Relaxed structures from a DFT study of Cl substituting for Ni at the Σ9 (221)[1-10] symmetric tilt grain boundary in CsCl-type NiAl

They can include metastable forms and reference structures, such as a clean host or a free molecule. Learned potentials proposed many of the starting structures, and made any amorphous part.

A slab (84 Al, 1 Cl and 83 Ni atoms), relaxed in r2SCAN with the first 21 atoms held:
168
Lattice="6.075 6.075 0 -6.075 6.075 0 0 0 39.63" pbc="T T F"
Ni -2.024 4.349 16.581
Ni 2.026 4.349 16.581
Ni 0.001 10.424 16.581
Ni -4.049 5.957 16.733
Ni 0.001 5.957 16.733
Ni 4.051 5.957 16.733
Al -2.024 2.251 17.849
Al 2.026 2.251 17.849
Al 0.001 8.326 17.849
Al 0.001 0.313 17.891
Al -2.024 6.388 17.891
Al 2.026 6.388 17.891
Al -4.049 4.27 18.435
Al 0.001 4.27 18.435
Al 4.051 4.27 18.435
Ni 0.001 2.087 19.417
Ni -2.024 8.162 19.417
Ni 2.026 8.162 19.417
Ni -4.049 6.499 19.472
Ni 0.001 6.499 19.472
Ni 4.051 6.499 19.472
Al 0.002 0.61 6.496
Al -2.023 6.685 6.496
Al 2.027 6.685 6.496
Ni -4.047 8.02 7.014
Ni 0.003 8.02 7.014
Ni 4.053 8.02 7.014
Al 0.002 3.304 7.236
Al -2.023 9.379 7.236
Al 2.027 9.379 7.236
Ni -2.023 4.577 7.86
Ni 2.027 4.577 7.86
Ni 0.002 10.652 7.86
Al -4.048 5.936 8.208
Al 0.001 5.936 8.208
Al 4.051 5.936 8.208
Ni 0.002 1.225 8.837
Ni -2.023 7.3 8.837
Ni 2.027 7.299 8.837
Al -2.024 2.574 9.283
Al 2.026 2.574 9.283
Al 0.001 8.649 9.283
Ni 0.001 3.94 9.694
Ni -2.024 10.015 9.694
Ni 2.026 10.015 9.694
Al -2.024 5.277 10.21
Al 2.026 5.277 10.211
Al 0.001 11.352 10.211
Ni -4.049 6.618 10.672
Ni 0.001 6.618 10.672
Ni 4.051 6.618 10.672
Al 0.001 1.907 11.177
Al -2.024 7.981 11.177
Al 2.026 7.981 11.177
Ni -2.025 3.257 11.645
Ni 2.025 3.257 11.645
Ni 0 9.332 11.645
Al -4.049 4.59 12.102
Al 0 4.59 12.102
Al 4.05 4.59 12.102
Ni -2.025 5.953 12.623
Ni 2.024 5.953 12.623
Ni 0 12.028 12.624
Al -4.05 7.306 13.047
Al 0 7.306 13.047
Al 4.05 7.306 13.047
Ni 0 2.539 13.568
Ni -2.025 8.614 13.568
Ni 2.025 8.614 13.568
Al -2.025 3.953 14.038
Al 2.025 3.953 14.038
Al 0 10.027 14.038
Ni -4.051 5.316 14.409
Ni -0.001 5.316 14.409
Ni 4.049 5.316 14.409
Al 0 0.491 15.147
Al -2.025 6.566 15.147
Al 2.025 6.566 15.147
Ni -4.051 8.033 15.359
Ni -0.001 8.033 15.359
Ni 4.049 8.033 15.359
Al 0.001 3.279 15.898
Al -2.024 9.353 15.898
Al 2.026 9.354 15.898
Al -2.024 5.57 20.412
Al 2.026 5.569 20.412
Al 0.001 11.647 20.411
Al -2.025 2.721 20.873
Al 2.026 2.721 20.873
Ni -4.051 4.189 20.867
Ni 0 4.187 20.869
Ni 4.05 4.189 20.866
Al 0 8.795 20.872
Ni 0 1.58 21.798
Ni -2.025 7.65 21.796
Ni 2.024 7.649 21.796
Al -4.05 6.249 22.134
Al 0 6.247 22.137
Al 4.051 6.25 22.133
Ni -2.025 4.798 22.663
Ni 2.026 4.799 22.664
Ni 0 10.872 22.658
Al 0 3.512 23.175
Al -2.026 9.585 23.167
Al 2.026 9.585 23.167
Ni -2.024 2.153 23.576
Ni 2.023 2.153 23.576
Ni -0.001 8.227 23.571
Al 0 0.792 24.091
Al -2.025 6.865 24.089
Al 2.025 6.866 24.09
Ni -4.051 5.534 24.534
Ni 0 5.537 24.544
Ni 4.05 5.534 24.533
Al -2.022 4.179 25.046
Al 2.021 4.18 25.046
Al -0.001 10.253 25.034
Ni -0.001 2.824 25.539
Ni -2.03 8.895 25.521
Ni 2.028 8.895 25.521
Al -4.052 7.557 25.979
Al -0.001 7.567 25.977
Al 4.05 7.557 25.979
Ni 0 0.12 26.497
Ni -2.019 6.209 26.503
Ni 2.018 6.209 26.504
Al -4.043 4.852 26.901
Al -0.001 4.864 26.931
Al 4.04 4.852 26.901
Ni -2.017 3.54 27.43
Ni 2.015 3.539 27.43
Ni -0.001 9.637 27.411
Al -0.002 2.107 27.915
Al -2.032 8.2 27.907
Al 2.028 8.2 27.907
Ni -4.052 6.805 28.293
Ni 4.048 6.804 28.294
Ni -0.002 6.858 28.306
Al -2.016 5.593 29.069
Al 2.013 5.593 29.069
Al -0.001 11.677 29.092
Ni -4.03 4.143 29.2
Ni 0 4.108 29.228
Ni 4.03 4.143 29.201
Al -2.022 2.768 29.739
Al 2.019 2.769 29.74
Al -0.001 8.939 29.709
Ni -0.001 1.72 30.469
Ni -1.981 7.842 30.457
Ni 1.978 7.843 30.458
Ni -4.067 6.202 30.638
Ni 0 6.191 30.609
Ni 4.066 6.202 30.639
Al -2.147 9.92 31.624
Al 2.147 9.921 31.624
Al -0.001 3.835 31.701
Al -1.994 5.95 31.887
Al 1.992 5.951 31.888
Al -0.001 11.918 32.032
Al -0.003 7.983 32.18
Al -4.095 7.901 32.316
Al 4.092 7.901 32.316
Ni -2.009 4.019 33.138
Ni 2.007 4.019 33.138
Ni -3.957 5.622 33.114
Ni 3.956 5.623 33.114
Ni 0 5.646 33.205
Cl 0 7.627 34.399

A slab (84 Al, 1 Cl and 83 Ni atoms), relaxed in r2SCAN with the first 21 atoms held:
168
Lattice="6.075 6.075 0 -6.075 6.075 0 0 0 39.63" pbc="T T F"
Ni -2.024 4.349 16.581
Ni 2.026 4.349 16.581
Ni 0.001 10.424 16.581
Ni -4.049 5.957 16.733
Ni 0.001 5.957 16.733
Ni 4.051 5.957 16.733
Al -2.024 2.251 17.849
Al 2.026 2.251 17.849
Al 0.001 8.326 17.849
Al 0.001 0.313 17.891
Al -2.024 6.388 17.891
Al 2.026 6.388 17.891
Al -4.049 4.27 18.435
Al 0.001 4.27 18.435
Al 4.051 4.27 18.435
Ni 0.001 2.087 19.417
Ni -2.024 8.162 19.417
Ni 2.026 8.162 19.417
Ni -4.049 6.499 19.472
Ni 0.001 6.499 19.472
Ni 4.051 6.499 19.472
Cl -0.009 6.89 5.16
Al -0.001 0.626 6.477
Al -2.03 6.63 6.485
Al 2.027 6.633 6.486
Ni -3.987 8.027 6.984
Ni 3.986 8.027 6.983
Al -0.001 3.3 7.248
Al -2.021 9.414 7.296
Al 2.018 9.413 7.295
Ni -2.004 4.616 7.876
Ni 2.003 4.617 7.875
Ni -0.001 10.714 7.898
Al -4.065 5.95 8.218
Al 4.063 5.951 8.218
Al -0.001 5.911 8.351
Ni -0.001 1.253 8.813
Ni -2.024 7.269 8.801
Ni 2.021 7.269 8.802
Al -0.002 8.629 9.144
Al -2.036 2.582 9.275
Al 2.033 2.583 9.274
Ni -0.001 3.892 9.739
Ni -2.014 10.022 9.697
Ni 2.012 10.022 9.697
Al -2.026 5.266 10.236
Al 2.023 5.267 10.236
Al -0.001 11.368 10.224
Ni -4.03 6.624 10.666
Ni 4.029 6.625 10.667
Ni -0.001 6.65 10.687
Al -0.001 1.891 11.181
Al -2.022 7.987 11.161
Al 2.02 7.986 11.161
Ni -0.001 9.329 11.601
Ni -2.028 3.247 11.655
Ni 2.025 3.247 11.655
Al -4.052 4.59 12.104
Al -0.001 4.594 12.111
Al 4.05 4.591 12.103
Ni -2.021 5.96 12.633
Ni 2.018 5.96 12.632
Ni -0.002 12.025 12.627
Al -4.051 7.3 13.049
Al -0.001 7.32 13.047
Al 4.05 7.3 13.05
Ni -0.001 2.535 13.57
Ni -2.035 8.615 13.568
Ni 2.033 8.614 13.569
Al -2.023 3.954 14.04
Al 2.022 3.954 14.041
Al 0 10.021 14.022
Ni -4.052 5.31 14.41
Ni -0.002 5.325 14.411
Ni 4.049 5.309 14.411
Al -0.001 0.486 15.149
Al -2.028 6.568 15.15
Al 2.026 6.567 15.149
Ni -4.055 8.033 15.36
Ni -0.001 8.034 15.355
Ni 4.051 8.033 15.36
Al 0 3.279 15.898
Al -2.024 9.353 15.899
Al 2.025 9.353 15.899
Al -2.024 5.57 20.412
Al 2.026 5.57 20.412
Al 0.001 11.645 20.412
Al -2.025 2.72 20.874
Al 2.025 2.72 20.873
Ni -4.051 4.188 20.867
Ni -0.001 4.189 20.867
Ni 4.049 4.188 20.867
Al 0 8.795 20.874
Ni -0.001 1.576 21.797
Ni -2.026 7.65 21.796
Ni 2.024 7.651 21.796
Al -4.05 6.248 22.136
Al 0 6.247 22.136
Al 4.05 6.248 22.136
Ni -2.025 4.798 22.662
Ni 2.025 4.798 22.662
Ni 0 10.872 22.662
Al 0 3.51 23.168
Al -2.025 9.585 23.168
Al 2.025 9.585 23.168
Ni -2.026 2.152 23.574
Ni 2.024 2.152 23.573
Ni -0.001 8.226 23.573
Al -0.001 0.79 24.09
Al -2.026 6.865 24.09
Al 2.024 6.865 24.09
Ni -4.051 5.531 24.538
Ni -0.001 5.53 24.539
Ni 4.049 5.53 24.538
Al -2.026 4.177 25.045
Al 2.024 4.177 25.045
Al -0.001 10.252 25.044
Ni -0.001 2.823 25.523
Ni -2.027 8.898 25.523
Ni 2.024 8.898 25.523
Al -4.052 7.559 25.977
Al -0.002 7.559 25.977
Al 4.048 7.559 25.977
Ni -0.001 0.126 26.499
Ni -2.026 6.201 26.499
Ni 2.023 6.201 26.499
Al -4.052 4.856 26.919
Al -0.002 4.856 26.919
Al 4.047 4.856 26.919
Ni -2.027 3.548 27.432
Ni 2.023 3.548 27.432
Ni -0.002 9.623 27.432
Al -0.003 2.122 27.89
Al -2.028 8.197 27.89
Al 2.022 8.197 27.89
Ni -4.052 6.828 28.304
Ni -0.003 6.828 28.305
Ni 4.047 6.828 28.304
Al -2.027 5.578 29.068
Al 2.023 5.578 29.068
Al -0.002 11.653 29.068
Ni -4.051 4.117 29.227
Ni -0.001 4.117 29.227
Ni 4.049 4.117 29.227
Al -2.027 2.797 29.747
Al 2.023 2.797 29.747
Al -0.002 8.872 29.747
Ni -0.002 1.709 30.372
Ni -2.027 7.784 30.372
Ni 2.023 7.784 30.372
Ni -4.051 6.186 30.623
Ni -0.001 6.186 30.623
Ni 4.049 6.186 30.623
Al -0.002 3.773 31.683
Al -2.027 9.848 31.683
Al 2.023 9.848 31.683
Al -2.026 5.977 31.944
Al 2.024 5.977 31.944
Al -0.001 12.052 31.944
Al -4.052 7.882 32.302
Al -0.002 7.882 32.301
Al 4.048 7.882 32.302
Ni -2.027 4.001 33.119
Ni 2.023 4.001 33.119
Ni -4.051 5.575 33.133
Ni -0.001 5.575 33.133
Ni 4.05 5.574 33.133
Ni -0.002 10.076 33.119

A slab (84 Al and 84 Ni atoms), relaxed in r2SCAN with the first 21 atoms held:
168
Lattice="6.075 6.075 0 -6.075 6.075 0 0 0 39.63" pbc="T T F"
Ni -2.024 4.349 16.581
Ni 2.026 4.349 16.581
Ni 0.001 10.424 16.581
Ni -4.049 5.957 16.733
Ni 0.001 5.957 16.733
Ni 4.051 5.957 16.733
Al -2.024 2.251 17.849
Al 2.026 2.251 17.849
Al 0.001 8.326 17.849
Al 0.001 0.313 17.891
Al -2.024 6.388 17.891
Al 2.026 6.388 17.891
Al -4.049 4.27 18.435
Al 0.001 4.27 18.435
Al 4.051 4.27 18.435
Ni 0.001 2.087 19.417
Ni -2.024 8.162 19.417
Ni 2.026 8.162 19.417
Ni -4.049 6.499 19.472
Ni 0.001 6.499 19.472
Ni 4.051 6.499 19.472
Al 0.003 0.61 6.497
Al -2.022 6.685 6.497
Al 2.028 6.685 6.497
Ni -4.047 8.02 7.014
Ni 0.003 8.02 7.014
Ni 4.053 8.02 7.014
Al 0.002 3.304 7.237
Al -2.023 9.379 7.236
Al 2.027 9.378 7.237
Ni -2.023 4.577 7.86
Ni 2.027 4.577 7.86
Ni 0.002 10.652 7.86
Al -4.048 5.935 8.209
Al 0.002 5.935 8.209
Al 4.051 5.935 8.209
Ni 0.002 1.224 8.837
Ni -2.023 7.299 8.837
Ni 2.027 7.299 8.837
Al -2.024 2.574 9.284
Al 2.026 2.574 9.284
Al 0.001 8.649 9.284
Ni 0.001 3.94 9.694
Ni -2.024 10.015 9.694
Ni 2.026 10.015 9.694
Al -2.024 5.277 10.211
Al 2.026 5.277 10.211
Al 0.001 11.351 10.211
Ni -4.049 6.618 10.672
Ni 0.001 6.618 10.672
Ni 4.051 6.618 10.672
Al 0.001 1.906 11.177
Al -2.024 7.981 11.177
Al 2.026 7.981 11.177
Ni -2.025 3.257 11.645
Ni 2.025 3.257 11.645
Ni 0.001 9.332 11.645
Al -4.049 4.59 12.102
Al 0.001 4.59 12.103
Al 4.051 4.59 12.103
Ni -2.026 5.953 12.624
Ni 2.025 5.953 12.624
Ni 0 12.028 12.624
Al -4.05 7.306 13.047
Al 0 7.306 13.047
Al 4.05 7.306 13.047
Ni 0 2.539 13.568
Ni -2.025 8.614 13.568
Ni 2.025 8.614 13.568
Al -2.025 3.952 14.038
Al 2.025 3.952 14.038
Al 0 10.027 14.038
Ni -4.051 5.316 14.409
Ni -0.001 5.315 14.409
Ni 4.049 5.315 14.409
Al 0 0.491 15.147
Al -2.025 6.566 15.147
Al 2.025 6.566 15.147
Ni -4.051 8.033 15.359
Ni -0.001 8.033 15.359
Ni 4.049 8.033 15.359
Al 0.001 3.278 15.898
Al -2.024 9.353 15.898
Al 2.026 9.354 15.898
Al -2.025 5.57 20.413
Al 2.026 5.574 20.412
Al 0.001 11.645 20.413
Al -2.023 2.721 20.873
Al 2.025 2.721 20.872
Ni -4.051 4.187 20.869
Ni 0 4.19 20.867
Ni 4.048 4.189 20.867
Al -0.001 8.796 20.874
Ni 0.003 1.576 21.796
Ni -2.029 7.651 21.796
Ni 2.025 7.656 21.798
Al -4.05 6.246 22.139
Al 0 6.251 22.133
Al 4.051 6.251 22.133
Ni -2.026 4.799 22.664
Ni 2.025 4.802 22.66
Ni 0.001 10.874 22.664
Al 0 3.511 23.167
Al -2.025 9.586 23.168
Al 2.025 9.588 23.176
Ni -2.024 2.154 23.572
Ni 2.025 2.154 23.573
Ni -0.003 8.229 23.572
Al 0.002 0.791 24.09
Al -2.028 6.866 24.089
Al 2.024 6.871 24.089
Ni -0.001 5.535 24.532
Ni 4.05 5.536 24.534
Ni -4.051 5.533 24.553
Al -2.026 4.176 25.046
Al 2.024 4.182 25.036
Al -0.001 10.251 25.046
Ni 0.004 2.821 25.522
Ni -2.031 8.896 25.522
Ni 2.024 8.897 25.541
Al -4.051 7.559 25.991
Al -0.004 7.563 25.971
Al 4.052 7.564 25.971
Ni 0.003 0.125 26.497
Ni -2.029 6.199 26.497
Ni 2.024 6.21 26.497
Al -4.052 4.851 26.932
Al -0.003 4.855 26.908
Al 4.05 4.855 26.908
Ni -2.024 3.545 27.436
Ni 2.024 3.567 27.407
Ni -0.004 9.619 27.435
Al 0.001 2.116 27.9
Al -2.029 8.19 27.901
Al 2.023 8.2 27.919
Ni -4.052 6.804 28.332
Ni -0.001 6.823 28.273
Ni 4.047 6.824 28.273
Al -2.024 5.589 29.066
Al 2.023 5.606 29.101
Al -0.004 11.664 29.065
Ni -0.004 4.127 29.215
Ni 4.054 4.127 29.215
Ni -4.05 4.132 29.253
Al -2.012 2.786 29.743
Al 2.024 2.817 29.669
Al -0.015 8.861 29.743
Ni 2.024 7.845 30.407
Ni 0.027 1.731 30.453
Ni -2.054 7.807 30.454
Ni -0.001 6.2 30.587
Ni 4.049 6.2 30.587
Ni -4.05 6.185 30.711
Al 0.024 3.845 31.667
Al -2.051 9.92 31.667
Al 2.025 10.017 31.73
Al -2.032 5.872 31.919
Al 0.005 11.946 31.917
Al 2.025 6.098 32.024
Al -4.051 8.014 32.16
Al -0.121 7.842 32.287
Al 4.168 7.842 32.286
Ni 2.023 4.053 33.148
Ni -1.995 3.904 33.152
Ni -0.02 5.585 33.171
Ni 4.069 5.585 33.171
Ni -0.029 9.979 33.152
Ni 2.023 8.264 33.259
